Relaxed crystal structures

Sc2TaN3 (Pnma), relaxed in r2SCAN+rVV10:
{"group": "Pnma", "cell": {"a": 6.255, "b": 4.423, "c": 9.397}, "sites": [["Sc", "4c", 0.1227, 0.25, 0.2472], ["Sc", "4c", 0.1258, 0.25, 0.917], ["Ta", "4c", 0.1256, 0.25, 0.5874], ["N", "4c", 0.3674, 0.25, 0.4198], ["N", "4c", 0.3747, 0.25, 0.75], ["N", "4c", 0.3788, 0.25, 0.0823]]}

Sc4TaN5 (Immm), relaxed in r2SCAN+rVV10:
{"group": "Immm", "cell": {"a": 3.141, "b": 4.436, "c": 15.789}, "sites": [["Sc", "4i", 0, 0, 0.1995], ["Sc", "4i", 0, 0, 0.3991], ["Ta", "2a", 0, 0, 0], ["N", "2d", 0.5, 0, 0.5], ["N", "4j", 0.5, 0, 0.0967], ["N", "4j", 0.5, 0, 0.3002]]}

Sc4TaRu5 (P4/mmm), relaxed in r2SCAN+rVV10:
{"group": "P4/mmm", "cell": {"a": 3.165, "c": 15.982}, "sites": [["Sc", "2g", 0, 0, 0.2025], ["Sc", "2g", 0, 0, 0.4005], ["Ta", "1a", 0, 0, 0], ["Ru", "1d", 0.5, 0.5, 0.5], ["Ru", "2h", 0.5, 0.5, 0.0936], ["Ru", "2h", 0.5, 0.5, 0.2979]]}

Sc4TaRu5 (P4/mmm), relaxed in r2SCAN:
{"group": "P4/mmm", "cell": {"a": 3.175, "c": 16.036}, "sites": [["Sc", "2g", 0, 0, 0.2025], ["Sc", "2g", 0, 0, 0.4005], ["Ta", "1a", 0, 0, 0], ["Ru", "1d", 0.5, 0.5, 0.5], ["Ru", "2h", 0.5, 0.5, 0.0934], ["Ru", "2h", 0.5, 0.5, 0.2979]]}

Sc3TaN4 (Cmmm), relaxed in r2SCAN+rVV10:
{"group": "Cmmm", "cell": {"a": 6.305, "b": 8.873, "c": 3.131}, "sites": [["Sc", "2a", 0, 0, 0], ["Sc", "4f", 0.25, 0.25, 0.5], ["Ta", "2b", 0.5, 0, 0], ["N", "4h", 0.2574, 0, 0.5], ["N", "4i", 0, 0.2561, 0]]}

Sc3TaN4 (P63/mmc), relaxed in r2SCAN+rVV10:
{"group": "P6_3/mmc", "cell": {"a": 3.109, "c": 20.887}, "sites": [["Sc", "2a", 0, 0, 0], ["Sc", "4f", "2/3", "1/3", 0.1248], ["Ta", "2c", "1/3", "2/3", 0.25], ["N", "4f", "1/3", "2/3", 0.0627], ["N", "4e", 0, 0, 0.1873]]}

Sc2TaB6 (P6/mmm), relaxed in r2SCAN+rVV10:
{"group": "P6/mmm", "cell": {"a": 5.379, "c": 3.415}, "sites": [["Sc", "2c", "1/3", "2/3", 0], ["Ta", "1a", 0, 0, 0], ["B", "6k", 0.3306, 0, 0.5]]}

ScTaC2 (R-3m), relaxed in r2SCAN+rVV10:
{"group": "R-3m", "cell": {"a": 3.188, "c": 15.859}, "sites": [["Sc", "3a", 0, 0, 0], ["Ta", "3b", 0, 0, 0.5], ["C", "6c", 0, 0, 0.2448]]}

Sc4TaN5 (P63/mmc), relaxed in r2SCAN+rVV10:
{"group": "P6_3/mmc", "cell": {"a": 3.12, "c": 26.076}, "sites": [["Sc", "4f", "1/3", "2/3", 0.0499], ["Sc", "4e", 0, 0, 0.1496], ["Ta", "2d", "2/3", "1/3", 0.25], ["N", "2a", 0, 0, 0], ["N", "4f", "2/3", "1/3", 0.1004], ["N", "4f", "1/3", "2/3", 0.2001]]}
